Relaxed structures: GaN/Al0.75Ga0.25N on GaN(0001)

Each layer is strained to the substrate's lattice, and an alloy is one quasirandom cell.

A superlattice of the two layers (Al18Ga30N48), relaxed in r2SCAN:
96
Lattice="6.364 0 0 -3.182 5.5114 0 0 0 30.4747" pbc="T T T"
N -0.001 1.832 0.626
N 3.182 1.836 0.62
N -1.595 4.594 0.628
N 1.593 4.594 0.686
Ga 1.592 0.919 1.271
Ga 4.771 0.927 1.282
Ga -0.008 3.669 1.275
Ga 3.188 3.668 1.282
N 1.591 0.919 3.232
N 4.772 0.922 3.24
N -0.003 3.672 3.235
N 3.185 3.671 3.239
Ga 0.001 1.837 3.867
Ga 3.181 1.836 3.87
Ga -1.591 4.593 3.866
Ga 1.59 4.592 3.859
N 0.001 1.837 5.827
N 3.181 1.836 5.829
N -1.591 4.593 5.826
N 1.591 4.592 5.822
Ga 1.591 0.918 6.458
Ga 4.774 0.917 6.455
Ga 0.001 3.674 6.455
Ga 3.181 3.675 6.455
N 1.591 0.918 8.418
N 4.774 0.918 8.416
N 0 3.674 8.416
N 3.182 3.675 8.416
Ga 0 1.837 9.047
Ga 3.183 1.837 9.044
Ga -1.591 4.592 9.047
Ga 1.591 4.592 9.047
N 0 1.838 11.008
N 3.183 1.837 11.003
N -1.59 4.592 11.008
N 1.591 4.592 11.008
Ga 1.593 0.919 11.634
Ga 4.772 0.919 11.636
Ga 0.001 3.674 11.641
Ga 3.182 3.673 11.636
N 1.594 0.92 13.592
N 4.771 0.92 13.596
N 0.001 3.674 13.606
N 3.182 3.671 13.596
Ga 0.002 1.832 14.228
Ga 3.181 1.836 14.235
Ga -1.594 4.596 14.226
Ga 1.595 4.595 14.231
N 0.002 1.793 16.19
N 3.181 1.835 16.21
N -1.627 4.617 16.186
N 1.627 4.614 16.195
Al 1.592 0.917 16.776
Al 4.773 0.921 16.768
Ga -0.003 3.674 16.767
Al 3.186 3.673 16.764
N 1.591 0.916 18.68
N 4.775 0.957 18.662
N -0.034 3.656 18.712
N 3.22 3.656 18.654
Al 3.183 1.84 19.242
Al 0.001 1.834 19.256
Al -1.596 4.593 19.265
Ga 1.599 4.592 19.269
N 0 1.877 21.144
N 3.182 1.881 21.132
N -1.594 4.554 21.163
N 1.593 4.554 21.221
Ga 1.594 0.921 21.758
Ga 4.77 0.928 21.769
Al -0.006 3.673 21.765
Al 3.188 3.671 21.767
N 1.594 0.921 23.71
N 4.77 0.924 23.72
N -0.003 3.673 23.667
N 3.184 3.669 23.663
Al -1.594 4.59 24.243
Al 1.593 4.588 24.242
Al 0.001 1.84 24.253
Al 3.18 1.843 24.263
N 0.002 1.797 26.137
N -1.628 4.613 26.13
N 1.626 4.61 26.135
N 3.179 1.839 26.156
Al 1.591 0.918 26.725
Al 4.772 0.921 26.717
Ga -0.003 3.674 26.727
Al 3.184 3.673 26.723
N 1.591 0.917 28.627
N 4.773 0.959 28.609
N 3.218 3.654 28.612
N -0.036 3.654 28.669
Al 0 1.829 29.208
Al 3.181 1.836 29.197
Al -1.598 4.597 29.21
Ga 1.597 4.597 29.217
